Relaxed point defects in Hf11Zr8TaN40Zn19 (Cm)

Each is one defect in a periodic cell, named by the atoms that it adds and removes. Nearby atoms may have rearranged, and its site needn't be the most stable one. Unless it was free, the lattice is the bulk crystal's, which may come from another functional.

One interstitial H atom (HHf11N40TaZn19Zr8), relaxed in r2SCAN with the lattice free:
80
Lattice="-5.9786 -8.1276 0.0046 -5.9786 8.1276 0.0046 5.3186 0 -9.9568" pbc="T T T"
N 0.22 -4.908 -9.531
N 0.155 -1.524 -9.477
N -5.777 -0.001 -9.515
N 0.155 1.522 -9.477
N 0.22 4.905 -9.531
Hf -1.135 -6.476 -9.147
Zr -1.053 -3.224 -9.109
Ta -1.279 -0.001 -9.14
Zr -1.053 3.222 -9.109
Hf -1.135 6.474 -9.147
N -2.636 -1.631 -8.993
H -4.869 -0.001 -9.042
N 3.257 -0.001 -8.972
N -2.636 1.629 -8.993
N -2.746 -4.893 -8.947
N -2.746 4.89 -8.947
Zn -4.051 -3.221 -8.643
Zn 1.884 -1.597 -8.603
Zn 1.884 1.594 -8.603
Zn -4.051 3.218 -8.643
N -1.134 -0.001 -7.148
N -1.13 -6.483 -7.037
N -1.151 -3.255 -7.007
N -1.151 3.252 -7.007
N -1.13 6.481 -7.037
Hf -2.45 -4.866 -6.66
Zr -2.543 -1.609 -6.704
Zr -2.543 1.606 -6.704
Hf -2.45 4.863 -6.66
Zr -8.395 -0.001 -6.638
N -4.082 -3.251 -6.484
N 1.893 -1.625 -6.469
N 1.893 1.623 -6.469
N -4.082 3.248 -6.484
N -4.058 -0.001 -6.351
Zn 0.557 -3.258 -6.12
Zn -5.413 -1.589 -6.113
Zn 0.546 -0.001 -6.148
Zn -5.413 1.587 -6.113
Zn 0.557 3.256 -6.12
N -2.475 -4.881 -4.544
N -2.457 -1.654 -4.546
N -8.446 -0.001 -4.519
N -2.457 1.651 -4.546
N -2.475 4.879 -4.544
Hf -3.774 -6.497 -4.178
Hf -3.778 -3.252 -4.158
Zr -3.718 -0.001 -4.154
Hf -3.778 3.249 -4.158
Hf -3.774 6.494 -4.178
N -5.397 -4.878 -3.981
N -5.406 -1.644 -3.961
N 0.567 -0.001 -3.993
N -5.406 1.642 -3.961
N -5.397 4.875 -3.981
Zn -6.749 -3.248 -3.627
Zn -0.761 -1.643 -3.643
Zn -6.726 -0.001 -3.633
Zn -0.761 1.64 -3.643
Zn -6.749 3.245 -3.627
N -3.8 -6.511 -2.063
N -3.8 6.508 -2.063
N -3.789 -3.264 -2.048
N -3.793 -0.001 -2.005
N -3.789 3.262 -2.048
Hf -5.109 -4.881 -1.681
Zr -5.099 -1.62 -1.665
Hf 0.879 -0.001 -1.722
Zr -5.099 1.617 -1.665
Hf -5.109 4.879 -1.681
N -6.721 -3.271 -1.488
N -0.744 -1.621 -1.487
N -6.754 -0.001 -1.464
N -0.744 1.618 -1.487
N -6.721 3.269 -1.488
Zn -2.087 -3.268 -1.134
Zn -8.082 -1.639 -1.143
Zn -2.076 -0.001 -1.141
Zn -8.082 1.637 -1.143
Zn -2.087 3.266 -1.134
